Relaxed surfaces of H3O2 (C2/c)

Miller indices refer to the conventional cell with roughly a = 8.7 Å, b = 9.1 Å, c = 4.3 Å, beta = 118.4°. A slab's termination, or an adsorbate's site, needn't be the most stable one. Unless it was free, the lattice is the bulk crystal's, which may come from another functional.

A (11-1) slab (36 H and 24 O atoms), relaxed in r2SCAN+rVV10:
60
Lattice="6.2986 0 0 -1.7967 6.2165 0 0 0 25.8981" pbc="T T F"
H 2.618 4.069 6.501
O 2.962 4.328 7.359
H 4.26 5.438 7.657
H 3.171 3.478 7.842
O -1.359 6.081 7.964
H 1.783 5.331 8.224
H 0.291 5.84 8.402
H 3.486 1.327 8.739
O 1.217 5.969 8.707
O 3.703 2.298 8.804
O 6.146 0.292 9.221
H 0.072 1.286 9.202
O 0.533 2.771 9.159
H 1.395 2.85 9.61
H -0.094 3.325 9.671
O 3.118 2.635 10.09
H -1.443 5.199 10.289
H 3.824 3.27 10.417
H 1.522 5.774 10.369
O -1.238 4.297 10.616
O 1.73 5.83 11.331
H 4.764 0.642 11.625
H -0.998 4.345 11.573
H 1.918 4.926 11.669
O 5.475 1.265 11.95
H 2.347 0.507 12.142
H 0.835 0.993 12.33
H 2.218 2.63 12.605
O 2.426 3.61 12.642
O 1.749 1.079 12.681
O -0.688 4.13 13.217
O 4.933 1.6 13.256
H 5.141 2.58 13.293
H 0.226 4.217 13.568
H -1.287 4.703 13.756
O 1.884 3.945 13.948
H 5.44 0.284 14.229
H 2.058 0.864 14.325
H 2.595 4.567 14.273
O 3.833 5.596 14.568
O 2.298 0.913 15.282
H 3.535 1.94 15.481
H 4.04 5.653 15.529
H 2.503 0.011 15.609
O 4.241 2.575 15.808
H 1.154 1.885 16.227
H -0.334 2.36 16.288
O 0.527 2.439 16.739
H 0.988 3.924 16.696
O 1.213 4.918 16.677
O 3.656 2.911 17.094
H 3.873 3.883 17.159
O 4.345 5.458 17.191
H -1.028 5.587 17.496
H 3.78 6.095 17.674
O 0.623 5.346 17.934
H 4.188 1.732 18.056
H 1.303 5.988 18.241
O 4.397 0.882 18.539
H 4.74 1.141 19.397

A (110) slab (24 H and 16 O atoms), relaxed in r2SCAN+rVV10:
40
Lattice="4.3241 0 0 1.9075 6.0028 0 0 0 25.218" pbc="T T F"
H 3.29 5.601 6.45
O 3.441 5.767 7.383
H 0.706 0.213 7.726
H 2.9 0.609 7.996
H 3.798 4.329 8.261
O 3.751 0.929 8.364
H 3.742 1.918 8.392
O 1.198 3.525 8.425
O 4.099 3.512 8.727
H 1.542 3.331 9.336
H 4.033 0.345 9.889
O 1.464 0.125 10.579
O 0.028 0.038 10.781
H 1.82 1.803 10.926
O 1.802 2.783 10.926
H 3.668 5.293 11.055
H 2.641 3.123 11.321
H 4.812 3.521 11.607
O 3.973 3.962 11.902
H 4.103 0.72 12.359
H 4.036 4.165 12.859
O 4.166 0.923 13.316
H 3.328 1.364 13.611
H 1.174 1.763 13.897
H 2.054 5.595 14.163
O 2.013 2.102 14.292
H 1.995 3.083 14.292
O 3.787 4.848 14.437
O 2.351 4.761 14.639
H 4.106 4.541 15.329
H 2.273 1.554 15.882
O 4.04 1.373 16.491
O 2.617 1.36 16.793
H 4.397 2.967 16.826
O 4.388 3.956 16.854
H 4.341 0.557 16.957
H 5.239 4.277 17.222
H 3.109 4.672 17.492
O 2.281 5.121 17.835
H 2.433 5.288 18.768

A (100) slab (36 H and 24 O atoms), relaxed in r2SCAN+rVV10 with the first 24 atoms held:
60
Lattice="4.3241 0 0 0 9.2456 0 0 0 24.2534" pbc="T T F"
H 1.951 1.526 10.239
H 3.99 3.361 10.185
H 1.828 5.885 10.185
H 4.113 7.719 10.239
H 1.141 0.245 10.783
H 3.303 9 10.783
O 1.982 0.763 10.858
O 4.144 8.483 10.858
O 4.25 3.86 11.703
O 2.087 5.386 11.703
H 0.766 4.378 11.779
H 2.928 4.868 11.779
H 4.281 3.097 12.322
H 2.119 6.149 12.322
H 2.242 1.262 12.376
H 0.08 7.983 12.376
O 3.965 1.607 13.115
O 1.803 7.639 13.115
O 2.521 1.607 13.275
O 0.359 7.639 13.275
H 4.244 1.262 14.014
H 2.082 7.983 14.014
H 2.205 3.097 14.068
H 0.043 6.149 14.068
H 1.072 2.851 6.808
H 3.234 6.395 6.808
H 0.619 4.326 7.01
H 2.781 4.92 7.01
O 1.393 3.732 7.057
O 3.555 5.513 7.057
O 0.175 0.91 7.523
O 2.337 8.336 7.523
H 0.962 0.331 7.614
H 3.124 8.914 7.614
H 0.074 1.431 8.336
H 2.236 7.815 8.336
H 1.938 3.379 8.635
H 4.1 5.866 8.635
O 3.692 2.983 9.305
O 1.53 6.263 9.305
O 2.254 3.029 9.506
O 0.092 6.217 9.506
H 1.393 4.393 14.549
H 3.556 4.853 14.549
O 2.237 3.883 14.653
O 0.075 5.363 14.653
O 0.11 0.806 15.589
O 2.272 8.439 15.589
H 0.938 0.282 15.701
H 3.1 8.964 15.701
H 0.113 1.542 16.233
H 2.275 7.704 16.233
H 2.587 3.576 16.266
H 0.425 5.67 16.266
O 2.77 3.572 17.24
O 0.608 5.673 17.24
O 4.103 3.014 17.298
O 1.941 6.231 17.298
H 0.313 3.818 17.469
H 2.475 5.427 17.469

A (44-1) slab (84 H and 56 O atoms), relaxed in r2SCAN+rVV10:
140
Lattice="6.2986 0 0 0.5732 15.4943 0 0 0 23.1913" pbc="T T F"
H 0.142 3.129 5.757
H 2.989 3.511 5.768
O 1.024 3.307 6.105
O 3.89 3.632 6.108
H 3.639 5.529 6.31
O 4.247 10.704 6.412
H 3.214 1.187 6.616
H 1.778 1.785 6.681
H 0.908 4.088 6.698
H 2.694 8.016 6.726
H 3.745 9.908 6.745
H 6.088 10.768 6.706
H 2.663 11.742 6.688
O 3.312 6.298 6.809
O 2.341 1.046 6.998
H 1.133 9.991 6.987
O 0.718 10.877 6.987
H 3.783 3.553 7.069
O 3.55 11.775 7.093
O 2.529 8.858 7.192
H 2.545 5.945 7.314
H 4.811 7.111 7.354
O 5.746 0.994 7.481
O 5.706 7.486 7.475
H 0.357 6.21 7.687
O 0.969 5.419 7.805
H 5.437 0.18 8.003
H 2.489 8.594 8.138
O 5.463 2.035 8.291
H 5.665 8.017 8.295
H 1.906 0.276 8.371
H 0.72 11.737 8.36
H 0.723 5.01 8.647
H 2.281 2.725 8.824
H 3.726 11.378 8.797
H 4.507 14.224 8.833
H 2.05 13.373 8.933
O 2.843 13.985 8.906
O 5.441 14.515 8.93
H 3.789 2.437 9.002
O 3.129 3.147 9.037
H 6.001 13.696 8.956
O 0.758 12.44 9.071
O 0.48 2.333 9.239
O 2.253 15.272 9.205
O 3.864 10.988 9.686
O 0.215 3.563 9.781
O 2.479 8.284 9.818
O 5.639 8.972 9.799
H 5.028 9.744 9.756
H 6.535 9.305 10.024
H 0.814 12.027 9.962
H 2.606 10.107 10.279
H 4.082 11.706 10.329
H 5.684 15.423 10.319
H 2.197 7.547 10.427
O 1.901 9.433 10.489
H 6.095 1.088 10.589
H 3.233 3.807 10.581
H 6.34 3.352 10.776
O 5.39 6.042 10.88
H 5.118 7.935 10.884
O 5.351 0.614 10.992
H 2.599 15.18 11.006
H 4.655 5.394 11.055
H 0.732 6.133 11.312
O 3.376 4.393 11.363
H 2.233 5.616 11.474
O 1.654 6.415 11.502
O 4.881 7.22 11.556
O 1.168 11.834 11.636
O 4.395 12.639 11.689
H 3.816 13.438 11.718
O 2.674 14.661 11.828
H 5.317 12.921 11.88
H 1.394 13.66 12.136
O 0.125 2.946 12.199
H 3.451 3.874 12.185
H 0.932 11.119 12.307
O 0.659 13.012 12.311
H 5.435 0.207 12.416
H 5.68 2.472 12.603
H 2.816 15.247 12.611
O 4.148 9.621 12.702
H 3.852 11.507 12.764
H 0.365 3.631 12.872
H 1.967 7.348 12.862
H 3.443 8.947 12.912
H 5.235 7.027 13.23
H 5.813 9.749 13.168
H 1.021 9.31 13.436
O 0.41 10.082 13.392
O 3.57 10.77 13.373
O 5.835 15.491 13.411
O 2.185 8.066 13.505
O 4.996 1.227 13.952
O 3.796 3.782 13.986
O 5.291 6.614 14.121
O 2.347 0.413 14.154
H 1.688 1.123 14.19
H 6.347 5.358 14.236
O 0.609 4.539 14.261
O 3.206 5.069 14.285
H 3.999 5.681 14.259
H 3.195 0.835 14.368
H 1.542 4.83 14.358
H 2.323 7.676 14.394
H 5.326 14.045 14.544
H 3.571 3.284 14.821
H 5.329 7.317 14.831
O 6.312 1.525 14.9
H 6.683 11.037 14.896
H 3.56 10.46 15.053
H 6.338 3.38 15.188
O 5.081 13.635 15.386
H 5.692 12.844 15.504
O 6.029 2.565 15.71
O 6.642 11.568 15.716
H 1.238 11.943 15.837
H 3.504 13.109 15.877
O 3.52 10.196 15.999
H 1.693 0.007 16.122
O 2.499 7.279 16.098
O 3.135 2.514 16.194
O 5.331 8.177 16.204
H 4.917 9.063 16.204
H 2.304 9.146 16.446
O 2.738 12.756 16.383
H 3.698 1.774 16.511
H 3.386 7.312 16.503
H 6.26 8.286 16.485
H 3.355 11.038 16.465
H 5.141 14.966 16.493
H 2.262 2.372 16.575
O 1.802 8.35 16.779
H 2.41 13.525 16.881
O 4.452 0.253 17.087
O 2.159 15.422 17.084
H 2.487 0.049 17.423
H 5.334 0.43 17.434
